Relaxed structures: I4/mmm MoSi2(001) on I4/mmm CaO2(001)

1 cell of MoSi2(001) on 1 of CaO2(001), with [010] along [100]; the film is strained by +2.4% and +2.4% in the plane and −0.4% along its normal. The learned potential PET-MAD placed the film on the substrate, for up to three pairs of terminations. DFT then relaxed up to 6 Å on each side of the interface, with the rest of the substrate held and the rest of the film rigid, and the same atoms of each slab alone.

The interface (6 Ca, 3 Mo, 12 O and 6 Si atoms), relaxed in r2SCAN+rVV10:
27
Lattice="3.2731 0 0 0 3.2731 0 0 0 44.8" pbc="T T F"
O 3.271 3.264 7
Ca 1.634 1.629 7.823
O 0 3.267 8.509
O 1.622 1.641 10.362
Ca 3.264 0.001 11.124
O 1.637 1.637 11.86
O 0 0 13.673
Ca 1.637 1.637 14.425
O 0 0 15.177
O 1.637 1.637 16.99
Ca 0 0 17.742
O 1.637 1.637 18.493
O 0 0 20.307
Ca 1.624 1.547 21.268
O 3.256 3.164 21.761
O 1.624 1.537 23.589
Ca 3.26 3.172 24.175
O 3.254 1.508 26.027
Si 3.244 1.491 27.59
Mo 1.609 3.127 28.899
Si 3.245 1.489 30.13
Si 1.608 3.124 31.449
Mo 3.244 1.487 32.734
Si 1.608 3.124 34
Si 3.248 1.488 35.286
Mo 1.612 3.124 36.551
Si 3.251 1.486 37.753

The strained slab of I4/mmm MoSi2(001) alone (3 Mo and 6 Si atoms), relaxed in r2SCAN+rVV10:
9
Lattice="3.2731 0 0 0 3.2731 0 0 0 24" pbc="T T F"
Si 3.237 1.474 6.992
Mo 1.601 3.11 8.147
Si 3.237 1.474 9.435
Si 1.601 3.11 10.712
Mo 3.237 1.473 12.004
Si 1.601 3.11 13.271
Si 3.241 1.474 14.557
Mo 1.605 3.11 15.822
Si 3.244 1.472 17.024
